Relaxed structures from a DFT study of gaseous BH(CO); name: carbonylhydridoboron

They can include metastable forms and fragments. An ion may have rearranged or come apart. Learned potentials proposed many of the starting structures.

The neutral form of BH(CO) (1 B, 1 C, 1 H and 1 O atoms, triplet), relaxed in ωB97X-D3(BJ):
4
pbc="F F F"
B -0.2 0.425 -0.516
H -0.535 1.136 -1.382
C 0.2 -0.424 0.516
O 0.535 -1.136 1.382

The cation of BH(CO) (1 B, 1 C, 1 H and 1 O atoms, charge +1, doublet), relaxed in ωB97X-D3(BJ):
4
pbc="F F F"
B 0.061 0.339 -0.64
H 0.149 0.875 -1.679
C -0.06 -0.347 0.661
O -0.15 -0.868 1.658

The anion of BH(CO) (1 B, 1 C, 1 H and 1 O atoms, charge -1, doublet), relaxed in ωB97X-D3(BJ):
4
pbc="F F F"
B -0.203 0.424 -0.511
H -0.542 1.159 -1.37
C 0.196 -0.417 0.495
O 0.55 -1.166 1.386
